Relaxed structures: P-3m1 Ag2F(10-10) on P4/nmm LaCuOS(101)

6 cells of Ag2F(10-10) on 3 of LaCuOS(101), with [1-210] along [10-1]; the film is strained by +4.9% and +4.1% in the plane and −4.9% along its normal. The learned potential PET-MAD placed the film on the substrate, for up to three pairs of terminations. DFT then relaxed up to 6 Å on each side of the interface, with the rest of the substrate held and the rest of the film rigid, and the same atoms of each slab alone.

The interface (60 Ag, 36 Cu, 30 F, 36 La, 36 O and 36 S atoms), relaxed in r2SCAN+rVV10:
234
Lattice="0 9.3466 0 -11.8935 0 0 0 0 46.08" pbc="T T F"
La -11.892 6.984 6.556
La -7.927 6.984 6.556
La -3.963 6.984 6.556
O -9.909 5.944 6.753
O -5.945 5.944 6.753
O -1.98 5.944 6.753
S -9.905 9.231 7.416
S -5.94 9.231 7.416
S -1.976 9.231 7.416
Cu -11.888 1.007 7.531
Cu -7.924 1.007 7.531
Cu -3.959 1.007 7.531
S -11.891 3.155 8.275
S -7.926 3.155 8.275
S -3.962 3.155 8.275
O -11.891 6.518 8.71
O -7.927 6.518 8.71
O -3.962 6.518 8.71
Cu -9.911 1.986 8.93
Cu -5.946 1.986 8.93
Cu -1.982 1.986 8.93
La -9.912 5.305 9.162
La -5.947 5.305 9.162
La -1.982 5.305 9.162
La -7.931 8.467 10.09
La -3.966 8.467 10.09
La -0.002 8.467 10.09
O -9.911 7.282 10.54
O -5.946 7.282 10.54
O -1.982 7.282 10.54
Cu -11.89 2.648 10.594
Cu -7.925 2.648 10.594
Cu -3.961 2.648 10.594
S -9.906 1.373 11.195
S -5.941 1.373 11.195
S -1.977 1.373 11.195
S -7.929 4.682 11.786
S -3.965 4.682 11.786
S 0 4.682 11.786
Cu -9.911 3.461 12.358
Cu -5.947 3.461 12.358
Cu -1.982 3.461 12.358
O -7.929 8.134 12.358
O -3.965 8.134 12.358
O 0 8.134 12.358
La -9.911 6.988 12.895
La -5.947 6.988 12.895
La -1.982 6.988 12.895
La -7.929 0.775 13.616
La -3.965 0.775 13.616
La 0 0.775 13.616
Cu -7.929 4.302 14.153
Cu -3.965 4.302 14.153
Cu 0 4.302 14.153
O -9.911 8.975 14.153
O -5.947 8.975 14.153
O -1.982 8.975 14.153
S -9.911 3.081 14.724
S -5.947 3.081 14.724
S -1.982 3.081 14.724
S -7.929 6.363 15.376
S -3.965 6.363 15.376
S 0 6.363 15.376
O -7.929 0.469 15.948
O -3.965 0.469 15.948
O 0 0.469 15.948
Cu -9.911 5.143 15.948
Cu -5.947 5.143 15.948
Cu -1.982 5.143 15.948
La -9.911 8.669 16.485
La -5.947 8.669 16.485
La -1.982 8.669 16.485
La -7.929 2.457 17.206
La -3.965 2.457 17.206
La 0 2.457 17.206
O -9.911 1.31 17.743
O -5.947 1.31 17.743
O -1.982 1.31 17.743
Cu -7.929 5.983 17.743
Cu -3.965 5.983 17.743
Cu 0 5.983 17.743
S -9.911 4.763 18.314
S -5.947 4.763 18.314
S -1.982 4.763 18.314
S -7.929 8.045 18.966
S -3.965 8.045 18.966
S 0 8.045 18.966
O -7.929 2.151 19.538
O -3.965 2.151 19.538
O 0 2.151 19.538
Cu -9.911 6.824 19.538
Cu -5.947 6.824 19.538
Cu -1.982 6.824 19.538
La -9.911 1.004 20.075
La -5.947 1.004 20.075
La -1.982 1.004 20.075
La -7.929 4.138 20.796
La -3.965 4.138 20.796
La 0 4.138 20.796
O -9.911 2.992 21.333
O -5.947 2.992 21.333
O -1.982 2.992 21.333
Cu -7.929 7.665 21.333
Cu -3.965 7.665 21.333
Cu 0 7.665 21.333
S -9.911 6.444 21.905
S -5.947 6.444 21.905
S -1.982 6.444 21.905
S -7.912 0.384 22.509
S -3.966 0.399 22.523
S -0.027 0.4 22.471
Cu -9.93 8.526 22.98
O -7.918 3.843 23.144
O -0.004 3.857 23.127
Cu -5.904 8.484 23.116
Cu -2.018 8.477 23.11
O -3.976 3.86 23.172
La -9.916 2.668 23.64
La -5.956 2.695 23.674
La -1.975 2.704 23.669
La -11.873 5.792 24.483
La -7.946 5.819 24.487
La -3.966 5.748 24.594
Cu -7.898 9.299 24.822
Cu -0.02 9.25 24.756
Cu -3.972 9.253 24.869
O -9.893 4.586 24.97
O -5.985 4.62 25.077
O -1.962 4.634 25.058
S -9.902 8.056 25.295
S -5.979 8.025 25.448
S -1.969 8 25.432
S -0.024 1.995 26.048
S -3.97 2.012 26.1
S -7.985 1.887 26.159
Cu -10.057 0.736 26.336
Cu -1.883 0.728 26.323
Cu -5.914 0.736 26.484
O -11.789 5.447 26.804
O -8.034 5.525 26.827
O -3.949 5.4 26.983
La -9.879 4.14 27.256
La -6.083 4.438 27.4
La -1.862 4.391 27.4
Ag -4.169 7.717 27.355
Ag -11.079 7.43 27.561
Ag -8.409 7.228 28.273
Ag -8.524 0.715 28.448
Ag -3.523 1.07 28.359
F -0.052 0.099 28.648
F -6.162 0.787 28.709
F -7.965 3.602 28.825
Ag -1.958 8.297 28.78
F -11.724 3.599 28.889
F -6.066 6.341 28.906
F -1.514 6.007 29.081
Ag -10.76 1.756 29.96
Ag -11.036 5.615 30.001
Ag -10.339 8.327 30.044
Ag -4.817 8.305 29.969
Ag -5.024 2.323 30.154
Ag -4.646 5.124 30.289
Ag -2.641 3.435 30.863
Ag -2.774 0.503 30.978
Ag -8.837 3.587 30.982
Ag -8.579 6.514 30.959
Ag -8.503 0.593 31.149
Ag -2.65 6.843 31.091
F -0.914 1.979 31.419
F -0.713 8.239 31.381
F -6.822 8.264 31.43
F -6.858 5.117 31.517
F -6.816 2.082 31.593
F -1.025 5.022 31.573
Ag -11.225 3.62 32.423
Ag -11.135 0.484 32.484
Ag -5.228 0.489 32.51
Ag -11.139 6.736 32.523
Ag -5.222 6.765 32.504
Ag -5.202 3.66 32.601
Ag -3.029 5.165 33.322
Ag -3.051 2.037 33.38
Ag -9.054 2.103 33.398
Ag -9.027 5.12 33.367
Ag -8.971 8.244 33.376
Ag -3.072 8.307 33.393
F -7.281 0.452 34.074
F -1.334 0.452 34.074
F -7.281 3.568 34.074
F -1.334 3.568 34.074
F -7.281 6.684 34.074
F -1.334 6.684 34.074
Ag -11.415 2.095 34.918
Ag -5.468 2.095 34.918
Ag -11.415 5.211 34.918
Ag -5.468 5.211 34.918
Ag -11.415 8.326 34.918
Ag -5.468 8.326 34.918
Ag -9.202 0.495 35.787
Ag -3.255 0.495 35.787
Ag -9.202 3.611 35.787
Ag -3.255 3.611 35.787
Ag -9.202 6.727 35.787
Ag -3.255 6.727 35.787
F -7.676 2.053 36.747
F -1.729 2.053 36.747
F -7.676 5.168 36.747
F -1.729 5.168 36.747
F -7.676 8.284 36.747
F -1.729 8.284 36.747
Ag -11.713 0.529 37.209
Ag -5.767 0.529 37.209
Ag -11.713 3.645 37.209
Ag -5.767 3.645 37.209
Ag -11.713 6.761 37.209
Ag -5.767 6.761 37.209
Ag -9.819 2.087 38.506
Ag -3.873 2.087 38.506
Ag -9.819 5.203 38.506
Ag -3.873 5.203 38.506
Ag -9.819 8.318 38.506
Ag -3.873 8.318 38.506
Ag -6.589 2.086 39.329
Ag -0.642 2.086 39.329
Ag -6.589 5.201 39.329
Ag -0.642 5.201 39.329
Ag -6.589 8.317 39.329
Ag -0.642 8.317 39.329
F -8.344 0.532 39.52
F -2.397 0.532 39.52
F -8.344 3.647 39.52
F -2.397 3.647 39.52
F -8.344 6.763 39.52
F -2.397 6.763 39.52

The strained slab of P-3m1 Ag2F(10-10) alone (60 Ag and 30 F atoms), relaxed in r2SCAN+rVV10:
90
Lattice="0 9.3466 0 -11.8935 0 0 0 0 24" pbc="T T F"
F -5.957 0.464 6.644
F -5.964 6.695 6.648
F -0.016 0.465 6.654
F -5.973 3.578 6.654
F -0.019 3.579 6.659
F -0.012 6.694 6.653
Ag -7.73 2.011 6.825
Ag -1.782 2.019 6.826
Ag -7.732 5.141 6.825
Ag -1.781 5.14 6.826
Ag -1.778 8.25 6.827
Ag -7.725 8.256 6.825
Ag -10.428 2.023 7.649
Ag -4.481 2.025 7.642
Ag -4.481 5.135 7.637
Ag -10.423 8.255 7.638
Ag -4.479 8.252 7.636
Ag -10.428 5.135 7.651
Ag -8.544 0.461 8.967
Ag -2.601 0.462 8.963
Ag -8.539 3.578 8.963
Ag -2.599 3.58 8.963
Ag -8.544 6.697 8.964
Ag -2.602 6.694 8.964
F -6.672 2.025 9.37
F -0.732 2.025 9.374
F -6.674 5.141 9.371
F -0.732 5.141 9.374
F -6.672 8.257 9.37
F -0.73 8.257 9.373
Ag -11.089 0.474 10.282
Ag -5.141 0.474 10.284
Ag -11.088 3.59 10.279
Ag -5.141 3.591 10.284
Ag -11.089 6.707 10.282
Ag -5.141 6.705 10.285
Ag -8.999 2.02 11.272
Ag -3.05 2.019 11.271
Ag -8.999 5.135 11.27
Ag -3.05 5.135 11.272
Ag -8.999 8.25 11.273
Ag -3.05 8.25 11.272
F -7.284 0.432 11.939
F -1.337 0.432 11.939
F -7.284 3.547 11.939
F -1.337 3.547 11.939
F -7.284 6.663 11.939
F -1.337 6.663 11.939
Ag -11.418 2.075 12.783
Ag -5.471 2.075 12.783
Ag -11.418 5.19 12.783
Ag -5.471 5.19 12.783
Ag -11.418 8.306 12.783
Ag -5.471 8.306 12.783
Ag -9.205 0.475 13.651
Ag -3.258 0.475 13.651
Ag -9.205 3.59 13.651
Ag -3.258 3.59 13.651
Ag -9.205 6.706 13.651
Ag -3.258 6.706 13.651
F -7.679 2.032 14.612
F -1.732 2.032 14.612
F -7.679 5.147 14.612
F -1.732 5.147 14.612
F -7.679 8.263 14.612
F -1.732 8.263 14.612
Ag -11.716 0.509 15.074
Ag -5.77 0.509 15.074
Ag -11.716 3.624 15.074
Ag -5.77 3.624 15.074
Ag -11.716 6.74 15.074
Ag -5.77 6.74 15.074
Ag -9.822 2.066 16.371
Ag -3.876 2.066 16.371
Ag -9.822 5.182 16.371
Ag -3.876 5.182 16.371
Ag -9.822 8.297 16.371
Ag -3.876 8.297 16.371
Ag -6.592 2.065 17.193
Ag -0.646 2.065 17.193
Ag -6.592 5.18 17.193
Ag -0.646 5.18 17.193
Ag -6.592 8.296 17.193
Ag -0.646 8.296 17.193
F -8.347 0.511 17.384
F -2.4 0.511 17.384
F -8.347 3.626 17.384
F -2.4 3.626 17.384
F -8.347 6.742 17.384
F -2.4 6.742 17.384
